Relaxed crystal structures

Li2SrGeSe4 (I-42m), relaxed in r2SCAN:
{"group": "I-42m", "cell": {"a": 6.914, "c": 8.125}, "sites": [["Sr", "2a", 0, 0, 0], ["Ge", "2b", 0, 0, 0.5], ["Li", "4d", 0, 0.5, 0.25], ["Se", "8i", 0.1978, 0.1978, 0.3342]]}
